Relaxed structures: P4/nmm HfSiS(001) on I41md NbP(001)

8 cells of HfSiS(001) on 9 of NbP(001), with [1-10] along [010]; the film is strained by +0.6% and +0.6% in the plane and −0.2% along its normal. The learned potential PET-MAD placed the film on the substrate, for up to three pairs of terminations. DFT then relaxed up to 6 Å on each side of the interface, with the rest of the substrate held and the rest of the film rigid, and the same atoms of each slab alone.

The interface (32 Hf, 45 Nb, 45 P, 32 S and 32 Si atoms), relaxed in r2SCAN+rVV10:
186
Lattice="10.0029 0 0 0 10.0029 0 0 0 43.2" pbc="T T F"
P 1.668 1.659 7.397
P 5.002 1.659 7.397
P 8.336 1.659 7.397
P 1.668 4.993 7.397
P 5.002 4.993 7.397
P 8.336 4.993 7.397
P 1.668 8.327 7.397
P 5.002 8.327 7.397
P 8.336 8.327 7.397
Nb 0.003 3.326 8.28
Nb 3.338 3.326 8.28
Nb 6.672 3.326 8.28
Nb 0.003 6.66 8.28
Nb 3.338 6.66 8.28
Nb 6.672 6.66 8.28
Nb 0.003 9.994 8.28
Nb 3.338 9.994 8.28
Nb 6.672 9.994 8.28
P 0.002 1.66 10.217
P 3.336 1.66 10.217
P 6.67 1.66 10.217
P 0.002 4.994 10.217
P 3.336 4.994 10.217
P 6.67 4.994 10.217
P 0.002 8.328 10.217
P 3.336 8.328 10.217
P 6.67 8.328 10.217
Nb 1.668 3.328 11.182
Nb 5.003 3.328 11.182
Nb 8.337 3.328 11.182
Nb 1.668 6.662 11.182
Nb 5.003 6.662 11.182
Nb 8.337 6.662 11.182
Nb 1.668 9.997 11.182
Nb 5.003 9.997 11.182
Nb 8.337 9.997 11.182
P 0 0 13.073
P 3.334 0 13.073
P 6.669 0 13.073
P 0 3.334 13.073
P 3.334 3.334 13.073
P 6.669 3.334 13.073
P 0 6.669 13.073
P 3.334 6.669 13.073
P 6.669 6.669 13.073
Nb 1.667 1.667 14.015
Nb 5.002 1.667 14.015
Nb 8.336 1.667 14.015
Nb 1.667 5.002 14.015
Nb 5.002 5.002 14.015
Nb 8.336 5.002 14.015
Nb 1.667 8.336 14.015
Nb 5.002 8.336 14.015
Nb 8.336 8.336 14.015
P 1.675 -0.001 15.914
P 8.333 0.002 15.915
P 1.674 3.334 15.912
P 5.01 3.337 15.918
P 8.333 3.331 15.913
P 1.683 6.668 15.927
P 4.997 6.669 15.931
P 8.331 6.67 15.921
P 5.01 10 15.919
Nb 3.345 1.668 16.833
Nb 0.001 1.667 16.869
Nb 6.675 1.667 16.883
Nb 0.007 4.996 16.86
Nb 3.345 4.986 16.898
Nb 6.663 4.997 16.877
Nb 0.008 8.341 16.863
Nb 3.345 8.349 16.9
Nb 6.661 8.339 16.881
P 1.695 1.668 18.722
P 8.349 4.971 18.74
P 8.349 8.371 18.743
P 4.992 1.667 18.757
P 8.356 1.667 18.79
P 1.632 4.961 18.771
P 5.032 4.99 18.812
P 5.024 8.341 18.82
P 1.639 8.368 18.773
Nb 3.318 0.018 19.635
Nb 3.321 3.317 19.632
Nb 6.758 6.668 19.623
Nb 9.969 6.668 19.575
Nb 6.73 0.046 19.743
Nb 10.001 0.046 19.741
Nb 6.732 3.293 19.742
Nb 9.996 3.292 19.747
Nb 3.259 6.654 19.691
S 0.934 1.697 21.765
S 6.03 1.691 21.753
S 8.501 4.112 21.765
S 1.102 6.697 21.781
S 8.498 9.274 21.762
S 3.514 4.269 21.858
S 5.978 6.699 21.904
S 3.516 9.149 21.884
Hf 8.509 6.691 22.735
Hf 3.49 1.696 22.771
Hf 8.516 1.696 22.797
Hf 1.006 4.18 22.773
Hf 6.019 4.209 22.785
Hf 1.011 9.217 22.774
Hf 6.015 9.186 22.79
Hf 3.53 6.705 22.865
Si 7.259 0.442 24.903
Si 9.766 0.443 24.904
Si 2.262 0.454 24.895
Si 4.759 0.457 24.893
Si 2.262 2.941 24.893
Si 4.759 2.938 24.889
Si 7.259 2.95 24.903
Si 9.766 2.948 24.905
Si 2.252 5.439 24.918
Si 4.775 5.436 24.931
Si 7.278 5.45 24.893
Si 9.759 5.452 24.88
Si 7.279 7.944 24.893
Si 9.759 7.942 24.878
Si 2.251 7.958 24.921
Si 4.775 7.96 24.935
Hf 1.012 1.696 27.061
Hf 6.014 1.696 27.061
Hf 3.513 4.197 27.061
Hf 8.514 4.197 27.061
Hf 1.012 6.698 27.061
Hf 6.014 6.698 27.061
Hf 3.513 9.199 27.061
Hf 8.514 9.199 27.061
S 3.513 1.696 27.944
S 8.514 1.696 27.944
S 1.012 4.197 27.944
S 6.014 4.197 27.944
S 3.513 6.698 27.944
S 8.514 6.698 27.944
S 1.012 9.198 27.944
S 6.014 9.198 27.944
S 1.012 1.696 29.869
S 6.013 1.696 29.869
S 3.513 4.197 29.869
S 8.514 4.197 29.869
S 1.012 6.698 29.869
S 6.013 6.698 29.869
S 3.513 9.199 29.869
S 8.514 9.199 29.869
Hf 3.513 1.696 30.753
Hf 8.514 1.696 30.753
Hf 1.012 4.196 30.753
Hf 6.014 4.196 30.753
Hf 3.513 6.697 30.753
Hf 8.514 6.697 30.753
Hf 1.012 9.198 30.753
Hf 6.014 9.198 30.753
Si 2.262 0.448 32.874
Si 4.763 0.447 32.875
Si 7.263 0.448 32.874
Si 9.764 0.447 32.875
Si 2.262 2.947 32.875
Si 4.763 2.948 32.874
Si 7.264 2.947 32.875
Si 9.764 2.948 32.874
Si 2.262 5.449 32.874
Si 4.763 5.448 32.875
Si 7.263 5.449 32.874
Si 9.764 5.448 32.875
Si 2.262 7.949 32.875
Si 4.763 7.95 32.874
Si 7.264 7.949 32.875
Si 9.764 7.95 32.874
Hf 1.012 1.698 34.988
Hf 6.013 1.698 34.988
Hf 3.513 4.199 34.988
Hf 8.514 4.199 34.988
Hf 1.012 6.699 34.988
Hf 6.013 6.699 34.988
Hf 3.513 9.2 34.988
Hf 8.514 9.2 34.988
S 3.511 1.697 35.958
S 8.513 1.697 35.958
S 1.011 4.198 35.958
S 6.012 4.198 35.958
S 3.511 6.699 35.958
S 8.513 6.699 35.958
S 1.011 9.199 35.958
S 6.012 9.199 35.958

The strained slab of P4/nmm HfSiS(001) alone (32 Hf, 32 S and 32 Si atoms), relaxed in r2SCAN+rVV10:
96
Lattice="10.0029 0 0 0 10.0029 0 0 0 28" pbc="T T F"
S 1.049 1.693 6.874
S 6.05 1.693 6.874
S 3.55 4.194 6.874
S 8.551 4.194 6.874
S 1.049 6.694 6.874
S 6.05 6.694 6.874
S 3.55 9.195 6.874
S 8.551 9.195 6.874
Hf 3.55 1.693 7.868
Hf 8.551 1.693 7.868
Hf 1.049 4.194 7.868
Hf 6.05 4.194 7.868
Hf 3.55 6.694 7.868
Hf 8.551 6.694 7.868
Hf 1.049 9.195 7.868
Hf 6.05 9.195 7.868
Si 2.299 0.442 9.994
Si 4.8 0.442 9.994
Si 7.301 0.442 9.994
Si 9.801 0.442 9.994
Si 2.299 2.943 9.994
Si 4.8 2.943 9.994
Si 7.301 2.943 9.994
Si 9.801 2.943 9.994
Si 2.299 5.444 9.994
Si 4.8 5.444 9.994
Si 7.301 5.444 9.994
Si 9.801 5.444 9.994
Si 2.299 7.945 9.994
Si 4.8 7.945 9.994
Si 7.301 7.945 9.994
Si 9.801 7.945 9.994
Hf 1.049 1.693 12.154
Hf 6.05 1.693 12.154
Hf 3.55 4.193 12.154
Hf 8.551 4.193 12.154
Hf 1.049 6.694 12.154
Hf 6.05 6.694 12.154
Hf 3.55 9.195 12.154
Hf 8.551 9.195 12.154
S 3.55 1.692 13.038
S 8.551 1.692 13.038
S 1.049 4.193 13.038
S 6.05 4.193 13.038
S 3.55 6.694 13.038
S 8.551 6.694 13.038
S 1.049 9.195 13.038
S 6.05 9.195 13.038
S 1.048 1.693 14.962
S 6.05 1.693 14.962
S 3.549 4.194 14.962
S 8.551 4.194 14.962
S 1.048 6.694 14.962
S 6.05 6.694 14.962
S 3.549 9.195 14.962
S 8.551 9.195 14.962
Hf 3.55 1.692 15.846
Hf 8.551 1.692 15.846
Hf 1.049 4.193 15.846
Hf 6.05 4.193 15.846
Hf 3.55 6.693 15.846
Hf 8.551 6.693 15.846
Hf 1.049 9.194 15.846
Hf 6.05 9.194 15.846
Si 2.298 0.444 17.968
Si 4.8 0.443 17.969
Si 7.3 0.444 17.968
Si 9.801 0.443 17.969
Si 2.299 2.944 17.969
Si 4.799 2.945 17.968
Si 7.3 2.944 17.969
Si 9.8 2.945 17.968
Si 2.298 5.445 17.968
Si 4.8 5.444 17.969
Si 7.3 5.445 17.968
Si 9.801 5.444 17.969
Si 2.299 7.945 17.969
Si 4.799 7.946 17.968
Si 7.3 7.945 17.969
Si 9.8 7.946 17.968
Hf 1.048 1.694 20.082
Hf 6.05 1.694 20.082
Hf 3.549 4.195 20.082
Hf 8.551 4.195 20.082
Hf 1.048 6.695 20.082
Hf 6.05 6.695 20.082
Hf 3.549 9.196 20.082
Hf 8.551 9.196 20.082
S 3.548 1.693 21.051
S 8.55 1.693 21.051
S 1.047 4.194 21.051
S 6.049 4.194 21.051
S 3.548 6.695 21.051
S 8.55 6.695 21.051
S 1.047 9.196 21.051
S 6.049 9.196 21.051
